Relaxed structures: R-3m CuGaO2(01-12) on Fm-3m GeTe(100)

2 cells of CuGaO2(01-12) on 2 of GeTe(100), with [01-1-1] along [001]; the film is strained by +0.4% and −0.5% in the plane and +0.3% along its normal. The learned potential PET-MAD placed the film on the substrate, for up to three pairs of terminations. DFT then relaxed up to 6 Å on each side of the interface, with the rest of the substrate held and the rest of the film rigid, and the same atoms of each slab alone.

The interface (18 Cu, 18 Ga, 16 Ge, 36 O and 16 Te atoms), relaxed in r2SCAN+rVV10:
104
Lattice="4.2036 4.2036 0 -4.2036 4.2036 0 0 0 57.6" pbc="T T F"
Te 0.001 4.084 6.843
Te 0.001 8.287 6.843
Ge -2.101 2.269 7.015
Ge 2.103 2.268 7.015
Ge -0.004 0.091 9.677
Ge -0.004 4.295 9.677
Te -2.101 6.205 9.797
Te 2.103 6.205 9.797
Te 0 0 12.819
Ge -2.102 2.102 12.819
Ge 2.102 2.102 12.819
Te 0 4.204 12.819
Ge 0 0 15.792
Te -2.102 2.102 15.792
Te 2.102 2.102 15.792
Ge 0 4.204 15.792
Te 0 0 18.764
Ge -2.102 2.102 18.764
Ge 2.102 2.102 18.764
Te 0 4.204 18.764
Ge 0 0 21.736
Te -2.102 2.102 21.736
Te 2.102 2.102 21.736
Ge 0 4.204 21.736
Ge 1.957 2.16 24.754
Te 0.045 4.206 24.767
Ge 1.988 6.394 24.841
Te 0.017 8.384 24.794
Ge -0.244 4.237 27.539
Te -2.054 2.13 27.6
Te -2.104 6.232 27.637
Ge 3.994 4.311 27.691
O 2.275 4.159 30.144
O 0.163 6.253 30.154
Cu -0.673 1.194 30.621
Cu -2.795 3.299 30.638
Ga -1.652 6.538 30.617
Ga 0.482 4.466 30.667
O 0.58 2.477 31.051
O -1.514 4.558 31.056
O 0.683 4.664 32.583
O -1.426 6.76 32.556
Ga 0.878 2.752 33.034
Ga -1.23 4.857 33.031
Cu 1.929 5.913 33.1
Cu -0.173 8.008 33.072
O -1.018 2.961 33.564
O -3.126 5.059 33.56
O 1.219 3.093 34.965
O -0.886 5.198 34.964
Ga -0.681 3.296 35.49
Cu 2.471 4.348 35.49
Ga -2.782 5.398 35.49
Cu 0.37 6.449 35.49
O -0.479 1.389 36.026
O -2.581 3.491 36.026
O -0.349 3.639 37.417
O -2.451 5.741 37.417
Ga -0.145 1.73 37.953
Ga -2.247 3.832 37.953
Cu 0.905 4.883 37.954
Cu -1.197 6.985 37.954
O 2.158 6.128 38.49
O 0.056 8.23 38.49
O 0.186 2.072 39.881
O -1.916 4.174 39.881
Ga -1.712 2.265 40.417
Cu 1.44 3.316 40.417
Ga -3.813 4.367 40.417
Cu -0.662 5.418 40.417
O 2.693 4.562 40.953
O 0.591 6.663 40.953
O -1.381 2.608 42.344
O -3.482 4.71 42.344
Cu -0.126 3.852 42.881
Ga 3.027 4.902 42.88
Cu -2.228 5.954 42.881
Ga 0.925 7.004 42.88
O 1.127 5.097 43.417
O -0.975 7.199 43.417
O -0.845 1.041 44.808
O -2.947 3.143 44.808
Cu 0.409 2.285 45.345
Cu -1.693 4.387 45.345
Ga 1.461 5.437 45.344
Ga -0.641 7.539 45.344
O 1.662 3.53 45.88
O -0.44 5.632 45.88
O 1.801 5.774 47.266
O -0.301 7.876 47.266
Cu -1.148 2.821 47.751
Ga 2.018 3.89 47.816
Cu -3.25 4.923 47.751
Ga -0.083 5.991 47.816
O 0.102 4.074 48.26
O -2 6.176 48.26
O 2.297 4.166 49.793
O 0.195 6.268 49.793
Cu -0.617 1.25 50.192
Cu -2.719 3.352 50.192
Ga 0.286 4.257 50.175
Ga -1.816 6.359 50.175
O 0.628 2.498 50.772
O -1.474 4.6 50.772

The strained slab of R-3m CuGaO2(01-12) alone (18 Cu, 18 Ga and 36 O atoms), relaxed in r2SCAN+rVV10:
72
Lattice="4.2036 4.2036 0 -4.2036 4.2036 0 0 0 34.56" pbc="T T F"
O 2.264 4.133 6.938
O 0.163 6.236 6.938
Cu -0.694 1.174 7.509
Cu -2.797 3.276 7.509
Ga 0.502 4.473 7.523
Ga -1.6 6.575 7.524
O 0.591 2.461 7.902
O -1.51 4.562 7.902
O 0.688 4.659 9.433
O -1.413 6.761 9.434
Ga 0.874 2.743 9.886
Ga -1.228 4.845 9.886
Cu 1.937 5.908 9.949
Cu -0.164 8.01 9.949
O -1.013 2.958 10.422
O -3.115 5.059 10.422
O 1.224 3.094 11.82
O -0.878 5.196 11.82
Ga -0.673 3.297 12.35
Ga -2.775 5.399 12.35
Cu 2.479 4.348 12.351
Cu 0.377 6.45 12.351
O -0.472 1.39 12.886
O -2.574 3.492 12.886
O -0.342 3.64 14.277
O -2.444 5.742 14.277
Ga -0.138 1.731 14.813
Ga -2.24 3.832 14.813
Cu 0.912 4.884 14.814
Cu -1.19 6.986 14.814
O 2.165 6.129 15.35
O 0.064 8.231 15.35
O 0.193 2.073 16.741
O -1.908 4.175 16.741
Ga -1.704 2.266 17.277
Cu 1.448 3.317 17.278
Ga -3.806 4.368 17.277
Cu -0.654 5.419 17.278
O 2.701 4.562 17.813
O 0.599 6.664 17.813
O -1.373 2.609 19.204
O -3.475 4.71 19.204
Cu -0.119 3.853 19.741
Ga 3.035 4.903 19.74
Cu -2.221 5.954 19.741
Ga 0.933 7.005 19.74
O 1.134 5.098 20.277
O -0.968 7.2 20.277
O -0.838 1.042 21.668
O -2.94 3.144 21.668
Cu 0.416 2.286 22.205
Cu -1.685 4.388 22.205
Ga 1.468 5.438 22.204
Ga -0.634 7.54 22.204
O 1.669 3.531 22.74
O -0.432 5.633 22.74
O 1.809 5.775 24.126
O -0.293 7.877 24.126
Cu -1.141 2.822 24.611
Cu -3.242 4.923 24.611
Ga 2.026 3.89 24.676
Ga -0.076 5.992 24.676
O 0.109 4.075 25.12
O -1.992 6.176 25.12
O 2.304 4.167 26.653
O 0.202 6.269 26.653
Ga 0.293 4.258 27.035
Ga -1.808 6.36 27.035
Cu -0.61 1.251 27.052
Cu -2.712 3.353 27.052
O 0.635 2.499 27.632
O -1.466 4.601 27.632
